Relaxed structures: P4132 Nb3Al2C(100) on P63/mmc Hf(10-10)

2 cells of Nb3Al2C(100) on 6 of Hf(10-10), with [01-1] along [1-210]; the film is strained by +0.3% and −4.7% in the plane and +1.8% along its normal. The learned potential PET-MAD placed the film on the substrate, for up to three pairs of terminations. DFT then relaxed up to 6 Å on each side of the interface, with the rest of the substrate held and the rest of the film rigid, and the same atoms of each slab alone.

The interface (28 Al, 14 C, 60 Hf and 42 Nb atoms), relaxed in r2SCAN+rVV10:
144
Lattice="9.5482 0 0 0 10.0441 0 0 0 38.4" pbc="T T F"
Hf 3.165 3.772 6.619
Hf 6.348 3.772 6.619
Hf 9.531 3.772 6.619
Hf 3.165 8.793 6.619
Hf 6.348 8.793 6.619
Hf 9.531 8.793 6.619
Hf 1.576 1.257 7.509
Hf 4.759 1.257 7.509
Hf 7.942 1.257 7.509
Hf 1.576 6.279 7.509
Hf 4.759 6.279 7.509
Hf 7.942 6.279 7.509
Hf 1.582 3.771 9.288
Hf 4.765 3.771 9.288
Hf 7.947 3.771 9.288
Hf 1.582 8.793 9.288
Hf 4.765 8.793 9.288
Hf 7.947 8.793 9.288
Hf 3.175 1.257 10.233
Hf 6.357 1.257 10.233
Hf 9.54 1.257 10.233
Hf 3.175 6.279 10.233
Hf 6.357 6.279 10.233
Hf 9.54 6.279 10.233
Hf 0 3.767 12.06
Hf 3.183 3.767 12.06
Hf 6.365 3.767 12.06
Hf 0 8.789 12.06
Hf 3.183 8.789 12.06
Hf 6.365 8.789 12.06
Hf 1.591 1.255 12.978
Hf 4.774 1.255 12.978
Hf 7.957 1.255 12.978
Hf 1.591 6.278 12.978
Hf 4.774 6.278 12.978
Hf 7.957 6.278 12.978
Hf 1.686 3.747 14.804
Hf 8.028 3.715 14.786
Hf 4.773 3.816 14.85
Hf 4.749 8.766 14.824
Hf 7.896 8.845 14.804
Hf 1.555 8.802 14.857
Hf 0.127 1.218 15.656
Hf 2.992 6.317 15.748
Hf 9.48 6.317 15.661
Hf 6.322 1.373 15.813
Hf 6.461 6.21 15.752
Hf 3.255 1.218 15.924
Hf 0.123 3.794 17.234
Hf 6.17 8.838 17.383
Hf 9.298 8.757 17.605
Hf 3.721 3.691 17.717
Hf 6.701 3.862 18.035
Hf 4.562 6.42 18.016
Hf 8.21 1.383 18.212
Hf 2.669 8.849 18.188
Hf 1.356 6.128 18.506
Hf 1.819 1.687 18.669
Hf 5.012 1.072 18.809
Hf 7.571 6.646 18.823
C 0.754 8.015 19.469
C 5.303 3.094 19.563
Nb 9.395 3.277 20.01
Nb 4.843 8.156 20.04
Al 7.281 9.367 20.011
Nb 0.358 0.057 20.345
Al 2.481 4.236 20.264
Nb 5.131 5.117 20.398
Al 3.079 0.096 20.908
Nb 7.015 2.258 20.897
Nb 2.319 7.273 20.957
Al 7.821 5.09 21.169
C 9.058 1.823 21.537
Nb 4.294 2.588 21.477
Nb 9.159 7.602 21.491
C 4.353 6.788 21.615
Al 5.535 0.033 21.937
Al 0.776 5.056 22.022
Nb 1.571 2.21 22.117
Nb 6.425 7.251 22.13
Nb 8.321 0.166 22.762
Nb 3.542 5.159 22.806
Al 1.468 9.363 22.878
Al 6.189 4.304 22.962
C 3.192 3.051 23.338
Nb 8.672 3.078 23.338
Nb 3.93 8.094 23.335
C 8.023 8.117 23.317
Al 6.208 1.788 23.744
Al 1.448 6.856 23.762
Nb 3.55 0.961 23.924
Nb 8.335 6.003 23.935
Nb 1.597 3.906 24.591
Nb 6.385 8.938 24.576
Al 0.79 1.092 24.71
Al 5.569 6.127 24.739
C 9.121 4.318 25.145
C 4.353 9.341 25.145
Nb 4.35 3.527 25.152
Nb 9.131 8.568 25.152
Al 7.927 1.104 25.572
Al 3.153 6.126 25.572
Nb 7.1 3.906 25.726
Nb 2.326 8.928 25.726
Nb 5.155 0.965 26.378
Nb 0.381 5.987 26.378
Al 2.493 1.806 26.551
Al 7.267 6.828 26.551
Nb 9.546 3.071 26.945
Nb 4.772 8.092 26.945
C 5.492 3.058 26.971
C 0.718 8.081 26.971
Al 2.482 4.333 27.356
Al 7.256 9.355 27.356
Nb 0.378 0.149 27.524
Nb 5.152 5.171 27.524
Nb 7.099 2.219 28.178
Nb 2.325 7.241 28.178
Al 3.137 0.009 28.352
Al 7.911 5.031 28.352
C 9.147 1.796 28.74
C 4.373 6.819 28.74
Nb 4.357 2.597 28.801
Nb 9.131 7.619 28.801
Al 5.558 0.022 29.203
Al 0.784 5.044 29.203
Nb 1.64 2.236 29.264
Nb 6.414 7.258 29.264
Nb 8.345 0.091 29.953
Nb 3.571 5.113 29.953
Al 6.215 4.321 30.25
Al 1.441 9.343 30.25
Nb 8.7 3.108 30.374
Nb 3.926 8.13 30.374
C 3.232 3.071 30.673
C 8.006 8.093 30.673
Nb 3.531 1.026 31.099
Al 6.317 1.682 31.066
Nb 8.305 6.048 31.099
Al 1.543 6.704 31.066
Nb 1.555 3.856 31.643
Nb 6.329 8.878 31.643
Al 0.673 1.262 31.845
Al 5.447 6.284 31.845

The strained slab of P4132 Nb3Al2C(100) alone (28 Al, 14 C and 42 Nb atoms), relaxed in r2SCAN+rVV10:
84
Lattice="9.5482 0 0 0 10.0441 0 0 0 25.6" pbc="T T F"
C 5.478 3.249 6.818
C 0.703 8.271 6.818
Nb 9.479 3.218 6.941
Nb 4.705 8.24 6.941
Al 2.504 4.254 7.069
Al 7.278 9.276 7.069
Nb 0.328 0.173 7.196
Nb 5.102 5.196 7.196
Nb 7.034 2.246 7.633
Nb 2.26 7.268 7.633
Al 3.098 0.078 8.046
Al 7.872 5.1 8.046
C 9.088 1.828 8.397
C 4.314 6.85 8.397
Nb 4.377 2.657 8.542
Nb 9.151 7.679 8.542
Al 5.562 0.033 8.896
Al 0.788 5.055 8.896
Nb 1.607 2.25 9.028
Nb 6.381 7.272 9.028
Nb 8.376 0.182 9.627
Nb 3.602 5.204 9.627
Al 6.232 4.351 9.869
Al 1.458 9.373 9.869
Nb 8.691 3.103 10.222
Nb 3.917 8.124 10.222
C 3.167 3.105 10.264
C 7.941 8.127 10.264
Al 6.233 1.82 10.643
Al 1.459 6.842 10.643
Nb 3.561 0.969 10.85
Nb 8.335 5.991 10.85
Nb 1.6 3.935 11.495
Nb 6.374 8.957 11.495
Al 0.79 1.123 11.639
Al 5.564 6.145 11.639
Nb 4.368 3.542 12.041
Nb 9.142 8.564 12.041
C 9.117 4.314 12.054
C 4.343 9.336 12.054
Al 7.926 1.115 12.483
Al 3.152 6.136 12.483
Nb 7.098 3.917 12.637
Nb 2.324 8.939 12.637
Nb 5.153 0.976 13.289
Nb 0.379 5.998 13.289
Al 2.491 1.817 13.462
Al 7.265 6.839 13.462
C 5.49 3.069 13.882
Nb 9.545 3.081 13.856
C 0.716 8.091 13.882
Nb 4.771 8.103 13.856
Al 2.481 4.344 14.267
Al 7.255 9.366 14.267
Nb 0.376 0.16 14.434
Nb 5.15 5.182 14.434
Nb 7.097 2.23 15.088
Nb 2.323 7.252 15.088
Al 3.135 0.02 15.263
Al 7.909 5.042 15.263
C 9.145 1.807 15.651
Nb 4.356 2.607 15.712
C 4.371 6.829 15.651
Nb 9.13 7.629 15.712
Al 5.557 0.033 16.114
Al 0.783 5.055 16.114
Nb 1.639 2.247 16.175
Nb 6.413 7.269 16.175
Nb 8.343 0.102 16.864
Nb 3.569 5.124 16.864
Al 6.213 4.332 17.161
Al 1.439 9.354 17.161
Nb 8.699 3.119 17.285
Nb 3.925 8.141 17.285
C 3.231 3.082 17.584
C 8.005 8.104 17.584
Nb 3.529 1.037 18.01
Al 6.316 1.693 17.976
Nb 8.303 6.059 18.01
Al 1.542 6.715 17.976
Nb 1.554 3.867 18.554
Nb 6.328 8.889 18.554
Al 0.671 1.272 18.756
Al 5.446 6.295 18.756

The interface (28 Al, 14 C, 60 Hf and 42 Nb atoms), relaxed in r2SCAN+rVV10:
144
Lattice="9.5482 0 0 0 10.0441 0 0 0 38.4" pbc="T T F"
Hf 3.165 3.772 6.644
Hf 6.348 3.772 6.644
Hf 9.531 3.772 6.644
Hf 3.165 8.793 6.644
Hf 6.348 8.793 6.644
Hf 9.531 8.793 6.644
Hf 1.576 1.257 7.535
Hf 4.759 1.257 7.535
Hf 7.942 1.257 7.535
Hf 1.576 6.279 7.535
Hf 4.759 6.279 7.535
Hf 7.942 6.279 7.535
Hf 1.582 3.771 9.314
Hf 4.765 3.771 9.314
Hf 7.947 3.771 9.314
Hf 1.582 8.793 9.314
Hf 4.765 8.793 9.314
Hf 7.947 8.793 9.314
Hf 3.175 1.257 10.259
Hf 6.357 1.257 10.259
Hf 9.54 1.257 10.259
Hf 3.175 6.279 10.259
Hf 6.357 6.279 10.259
Hf 9.54 6.279 10.259
Hf 0 3.767 12.086
Hf 3.183 3.767 12.086
Hf 6.365 3.767 12.086
Hf 0 8.789 12.086
Hf 3.183 8.789 12.086
Hf 6.365 8.789 12.086
Hf 1.591 1.255 13.004
Hf 4.774 1.255 13.004
Hf 7.957 1.255 13.004
Hf 1.591 6.278 13.004
Hf 4.774 6.278 13.004
Hf 7.957 6.278 13.004
Hf 1.703 3.795 14.837
Hf 4.793 3.769 14.812
Hf 1.515 8.763 14.816
Hf 4.83 8.802 14.794
Hf 7.94 3.732 14.879
Hf 7.95 8.826 14.899
Hf 3.329 6.409 15.725
Hf 0.095 1.336 15.826
Hf 6.198 1.296 15.782
Hf 0.025 6.104 15.794
Hf 6.387 6.27 15.828
Hf 3.121 1.084 15.88
Hf 3.314 3.747 17.285
Hf 0.048 8.762 17.395
Hf 6.192 8.785 17.466
Hf 6.627 3.821 17.668
Hf 3.158 8.699 18.018
Hf 7.73 1.1 18.137
Hf 1.859 6.099 18.218
Hf 0.164 3.689 18.279
Hf 8.356 6.37 18.539
Hf 4.45 1.294 18.726
Hf 1.253 0.998 19.028
Hf 5.381 6.098 19.169
Nb 3.104 3.983 20.022
Al 1.024 8.198 20.012
Nb 7.847 9.009 19.983
Al 5.786 3.197 20.271
C 2.823 1.88 20.358
C 7.289 6.919 20.36
Nb 8.213 1.935 20.663
Al 0.856 5.479 20.786
Nb 3.317 6.856 20.762
Al 5.802 0.546 21.021
Nb 7.774 4.832 21.04
Nb 3.115 9.874 21.082
Nb 1.154 2.668 21.672
Nb 5.872 7.736 21.761
Al 0.314 9.968 21.802
Al 5.031 4.975 21.937
Nb 8.624 7.355 22.223
Nb 3.889 2.329 22.285
C 8.681 3.18 22.306
C 3.858 8.223 22.346
Al 2.598 4.927 22.734
Al 7.472 9.953 22.782
Nb 1.804 7.773 22.901
Nb 6.627 2.759 22.956
Nb 9.413 4.806 23.518
Nb 4.66 9.837 23.57
Al 1.977 0.629 23.686
Al 6.759 5.657 23.705
C 5.008 1.903 24.13
Nb 9.062 1.887 24.119
C 0.189 6.909 24.084
Nb 4.264 6.913 24.119
Al 1.981 3.143 24.515
Al 6.754 8.159 24.525
Nb 4.64 3.997 24.705
Nb 9.417 9.008 24.687
Nb 1.81 6.071 25.344
Nb 6.601 1.044 25.374
Al 7.412 3.864 25.518
Al 2.637 8.886 25.518
C 8.617 0.649 25.93
Nb 3.844 1.428 25.931
C 3.843 5.671 25.93
Nb 8.618 6.45 25.931
Al 0.279 3.864 26.346
Al 5.053 8.886 26.346
Nb 1.099 1.053 26.5
Nb 5.873 6.075 26.5
Nb 3.046 3.996 27.121
Nb 7.82 9.018 27.121
Al 5.723 3.152 27.326
Al 0.949 8.174 27.326
C 2.668 1.878 27.722
Nb 8.213 1.9 27.741
Nb 3.439 6.922 27.741
C 7.442 6.9 27.722
Al 5.721 0.635 28.13
Al 0.947 5.657 28.13
Nb 7.845 4.79 28.318
Nb 3.071 9.812 28.318
Nb 1.084 2.751 28.931
Nb 5.858 7.773 28.931
Al 5.07 4.942 29.103
Al 0.296 9.964 29.103
Nb 3.829 2.363 29.472
Nb 8.604 7.385 29.472
C 8.61 3.23 29.6
C 3.836 8.252 29.6
Al 2.643 4.944 29.939
Al 7.417 9.966 29.939
Nb 6.569 2.682 30.084
Nb 1.795 7.704 30.084
Nb 9.482 4.983 30.781
Nb 4.708 10.005 30.781
Al 1.962 0.527 31.015
Al 6.736 5.549 31.015
Nb 9.07 1.843 31.079
Nb 4.296 6.865 31.079
C 4.924 1.972 31.352
C 0.15 6.995 31.352
Al 1.893 3.144 31.715
Al 6.668 8.166 31.715
Nb 4.575 3.861 31.799
Nb 9.35 8.883 31.799

The strained slab of P4132 Nb3Al2C(100) alone (28 Al, 14 C and 42 Nb atoms), relaxed in r2SCAN+rVV10:
84
Lattice="9.5482 0 0 0 10.0441 0 0 0 25.6" pbc="T T F"
Nb 3.176 3.879 6.915
Nb 7.95 8.901 6.915
Al 5.842 3.096 6.983
Al 1.068 8.118 6.983
C 2.911 1.967 7.338
C 7.685 6.989 7.338
Nb 8.22 1.851 7.634
Nb 3.446 6.874 7.634
Al 5.766 0.489 7.709
Al 0.992 5.511 7.709
Nb 7.765 4.971 7.963
Nb 2.991 9.993 7.963
Nb 1.161 2.642 8.578
Nb 5.935 7.664 8.578
Al 5.096 4.904 8.765
Al 0.322 9.927 8.765
C 8.694 3.215 9.111
C 3.92 8.237 9.111
Nb 3.906 2.363 9.253
Nb 8.68 7.385 9.253
Al 2.667 4.922 9.607
Al 7.442 9.944 9.607
Nb 6.659 2.731 9.797
Nb 1.885 7.753 9.797
Nb 9.428 4.781 10.389
Nb 4.654 9.803 10.389
Al 2.002 0.614 10.586
Al 6.776 5.636 10.585
C 5.079 1.849 11
Nb 9.085 1.877 10.975
C 0.305 6.871 11
Nb 4.311 6.899 10.975
Al 2.008 3.137 11.39
Al 6.782 8.159 11.39
Nb 4.685 3.98 11.589
Nb 9.459 9.002 11.589
Nb 6.637 1.029 12.248
Nb 1.863 6.051 12.248
Al 7.454 3.855 12.39
Al 2.68 8.877 12.39
C 8.66 0.64 12.803
Nb 3.887 1.42 12.804
C 3.885 5.662 12.803
Nb 8.661 6.441 12.804
Al 0.321 3.855 13.218
Al 5.095 8.877 13.218
Nb 1.141 1.044 13.372
Nb 5.916 6.067 13.372
Nb 3.089 3.987 13.993
Nb 7.863 9.009 13.993
Al 5.766 3.143 14.198
Al 0.992 8.165 14.198
C 2.71 1.869 14.594
Nb 8.255 1.891 14.613
Nb 3.481 6.913 14.613
C 7.484 6.891 14.594
Al 5.764 0.626 15.003
Al 0.99 5.649 15.003
Nb 7.888 4.781 15.19
Nb 3.114 9.803 15.19
Nb 1.127 2.742 15.804
Nb 5.901 7.764 15.804
Al 5.112 4.933 15.975
Al 0.338 9.955 15.975
Nb 3.872 2.354 16.344
Nb 8.646 7.376 16.344
C 8.653 3.221 16.472
C 3.879 8.243 16.472
Al 2.686 4.936 16.811
Al 7.46 9.958 16.811
Nb 6.612 2.673 16.957
Nb 1.838 7.695 16.957
Nb 9.524 4.974 17.653
Nb 4.75 9.996 17.653
Al 2.005 0.518 17.887
Al 6.779 5.54 17.887
Nb 9.113 1.834 17.951
Nb 4.339 6.856 17.951
C 4.967 1.964 18.225
C 0.193 6.986 18.225
Al 1.936 3.136 18.587
Al 6.71 8.158 18.587
Nb 4.618 3.852 18.672
Nb 9.392 8.874 18.672

The interface (28 Al, 14 C, 60 Hf and 42 Nb atoms), relaxed in r2SCAN+rVV10:
144
Lattice="9.5482 0 0 0 10.0441 0 0 0 38.4" pbc="T T F"
Hf 3.165 3.772 6.635
Hf 6.348 3.772 6.635
Hf 9.531 3.772 6.635
Hf 3.165 8.793 6.635
Hf 6.348 8.793 6.635
Hf 9.531 8.793 6.635
Hf 1.576 1.257 7.526
Hf 4.759 1.257 7.526
Hf 7.942 1.257 7.526
Hf 1.576 6.279 7.526
Hf 4.759 6.279 7.526
Hf 7.942 6.279 7.526
Hf 1.582 3.771 9.305
Hf 4.765 3.771 9.305
Hf 7.947 3.771 9.305
Hf 1.582 8.793 9.305
Hf 4.765 8.793 9.305
Hf 7.947 8.793 9.305
Hf 3.175 1.257 10.25
Hf 6.357 1.257 10.25
Hf 9.54 1.257 10.25
Hf 3.175 6.279 10.25
Hf 6.357 6.279 10.25
Hf 9.54 6.279 10.25
Hf 0 3.767 12.076
Hf 3.183 3.767 12.076
Hf 6.365 3.767 12.076
Hf 0 8.789 12.076
Hf 3.183 8.789 12.076
Hf 6.365 8.789 12.076
Hf 1.591 1.255 12.995
Hf 4.774 1.255 12.995
Hf 7.957 1.255 12.995
Hf 1.591 6.278 12.995
Hf 4.774 6.278 12.995
Hf 7.957 6.278 12.995
Hf 8.022 8.801 14.674
Hf 4.799 8.846 14.765
Hf 1.602 3.836 14.879
Hf 7.922 3.77 14.851
Hf 1.68 8.707 14.92
Hf 4.878 3.664 14.973
Hf 0.004 1.332 15.73
Hf 3.051 1.291 15.714
Hf 9.395 6.235 15.704
Hf 3.42 6.181 15.773
Hf 6.37 6.421 15.901
Hf 6.545 1.055 15.966
Hf 9.336 8.851 17.18
Hf 3.702 8.719 17.421
Hf 6.478 3.701 17.551
Hf 0.04 3.775 17.805
Hf 1.694 6.789 17.9
Hf 3.004 3.798 17.966
Hf 4.532 1.398 18.121
Hf 6.534 8.709 18.155
Hf 1.767 0.687 18.513
Hf 7.961 6.205 18.658
Hf 8.467 1.162 18.953
Hf 4.433 6.244 19.249
Al 5.096 3.525 19.944
Al 0.199 8.465 19.859
Nb 5.992 0.798 20.145
Nb 1.044 5.7 20.088
Al 1.187 2.929 20.382
Nb 7.937 3.735 20.434
Nb 3.318 8.762 20.477
Al 6.025 7.987 20.828
C 2.908 6.665 20.969
C 7.75 1.693 21.094
Nb 3.556 1.609 21.21
Al 1.108 0.361 21.458
Nb 8.364 6.623 21.517
Al 5.926 5.358 21.632
Nb 3.247 4.588 21.695
Nb 8.005 9.62 21.784
Nb 6.062 2.492 22.434
Nb 1.345 7.5 22.382
Al 0.464 4.602 22.492
Al 5.22 9.732 22.581
Nb 4.052 7.129 22.88
Nb 8.787 2.111 22.972
C 4.024 2.889 22.962
C 8.861 7.988 23.046
Al 7.608 4.692 23.436
Al 2.8 9.721 23.363
Nb 1.988 2.475 23.514
Nb 6.776 7.548 23.605
Nb 4.804 4.556 24.206
Nb 0.076 9.619 24.201
Al 2.153 5.405 24.333
Al 6.934 0.401 24.388
C 0.402 1.665 24.779
Nb 4.441 1.651 24.793
C 5.145 6.664 24.756
Nb 9.239 6.674 24.788
Al 6.926 2.911 25.189
Al 2.168 7.927 25.167
Nb 0.051 3.759 25.346
Nb 4.824 8.77 25.343
Nb 2.001 0.814 26.021
Nb 6.775 5.836 26.021
Al 2.822 3.624 26.18
Al 7.596 8.646 26.18
C 4.027 0.409 26.593
Nb 8.803 1.188 26.594
C 8.801 5.431 26.593
Nb 4.029 6.21 26.594
Al 5.234 3.619 27.001
Al 0.46 8.642 27.001
Nb 6.048 0.802 27.149
Nb 1.274 5.824 27.149
Nb 8.008 3.762 27.781
Nb 3.234 8.784 27.781
Al 1.142 2.909 27.98
Al 5.916 7.931 27.98
Nb 3.593 1.646 28.405
C 7.619 1.632 28.358
C 2.845 6.654 28.358
Nb 8.367 6.668 28.405
Al 1.145 0.384 28.78
Al 5.919 5.406 28.78
Nb 3.272 4.543 29.009
Nb 8.046 9.565 29.009
Nb 6.057 2.494 29.608
Nb 1.283 7.516 29.608
Al 0.48 4.698 29.739
Al 5.255 9.72 29.739
Nb 8.846 2.099 30.057
Nb 4.072 7.121 30.057
C 3.997 2.909 30.229
C 8.771 7.931 30.229
Al 7.572 4.624 30.609
Al 2.798 9.646 30.609
Nb 1.959 2.445 30.956
Nb 6.733 7.466 30.956
Nb 4.784 4.584 31.445
Nb 0.01 9.606 31.445
Al 6.992 0.546 31.582
Al 2.218 5.568 31.582
Nb 4.397 1.52 31.694
Nb 9.171 6.542 31.694
C 0.298 1.516 31.814
C 5.072 6.538 31.814

The strained slab of P4132 Nb3Al2C(100) alone (28 Al, 14 C and 42 Nb atoms), relaxed in r2SCAN+rVV10:
84
Lattice="9.5482 0 0 0 10.0441 0 0 0 25.6" pbc="T T F"
Al 5.216 3.465 6.81
Al 0.442 8.487 6.81
Nb 6.016 0.904 7.039
Nb 1.242 5.926 7.039
Al 1.218 3.061 7.644
Nb 8.019 3.719 7.561
Al 5.992 8.083 7.644
Nb 3.245 8.74 7.561
C 7.743 1.67 7.98
C 2.969 6.692 7.98
Nb 3.648 1.621 8.275
Nb 8.422 6.643 8.275
Al 1.152 0.397 8.435
Al 5.926 5.419 8.435
Nb 3.286 4.642 8.704
Nb 8.06 9.664 8.704
Nb 6.126 2.472 9.408
Nb 1.352 7.494 9.408
Al 0.504 4.71 9.476
Al 5.278 9.732 9.476
Nb 8.856 2.14 9.86
C 4.101 2.923 9.909
Nb 4.082 7.162 9.86
C 8.876 7.945 9.909
Al 7.623 4.716 10.323
Al 2.849 9.738 10.323
Nb 2.051 2.522 10.494
Nb 6.825 7.544 10.494
Nb 4.859 4.573 11.152
Nb 0.085 9.595 11.152
Al 6.981 0.395 11.314
Al 2.207 5.417 11.314
Nb 4.492 1.638 11.72
C 0.438 1.651 11.698
C 5.212 6.673 11.698
Nb 9.267 6.661 11.72
Al 6.979 2.912 12.129
Al 2.205 7.934 12.128
Nb 0.1 3.75 12.293
Nb 4.874 8.772 12.293
Nb 2.041 0.81 12.96
Nb 6.815 5.832 12.96
Al 2.862 3.62 13.119
Al 7.636 8.642 13.119
C 4.068 0.405 13.531
Nb 8.843 1.184 13.532
C 8.842 5.427 13.531
Nb 4.069 6.206 13.532
Al 5.274 3.616 13.94
Al 0.5 8.638 13.94
Nb 6.089 0.798 14.088
Nb 1.315 5.82 14.088
Nb 8.049 3.758 14.719
Nb 3.274 8.78 14.719
Al 1.182 2.905 14.919
Al 5.956 7.927 14.919
Nb 3.634 1.642 15.344
C 7.66 1.628 15.297
C 2.886 6.65 15.297
Nb 8.408 6.664 15.344
Al 1.186 0.38 15.718
Al 5.96 5.402 15.718
Nb 3.313 4.539 15.948
Nb 8.087 9.561 15.948
Nb 6.098 2.49 16.546
Nb 1.324 7.512 16.546
Al 0.521 4.694 16.678
Al 5.295 9.716 16.678
Nb 8.887 2.095 16.996
Nb 4.113 7.117 16.996
C 4.038 2.905 17.168
C 8.812 7.927 17.168
Al 7.613 4.62 17.548
Al 2.839 9.642 17.548
Nb 1.999 2.441 17.894
Nb 6.774 7.463 17.894
Nb 4.825 4.58 18.384
Nb 0.051 9.602 18.384
Al 7.032 0.542 18.521
Al 2.258 5.564 18.521
Nb 4.438 1.516 18.633
Nb 9.212 6.538 18.633
C 0.339 1.512 18.753
C 5.113 6.534 18.753
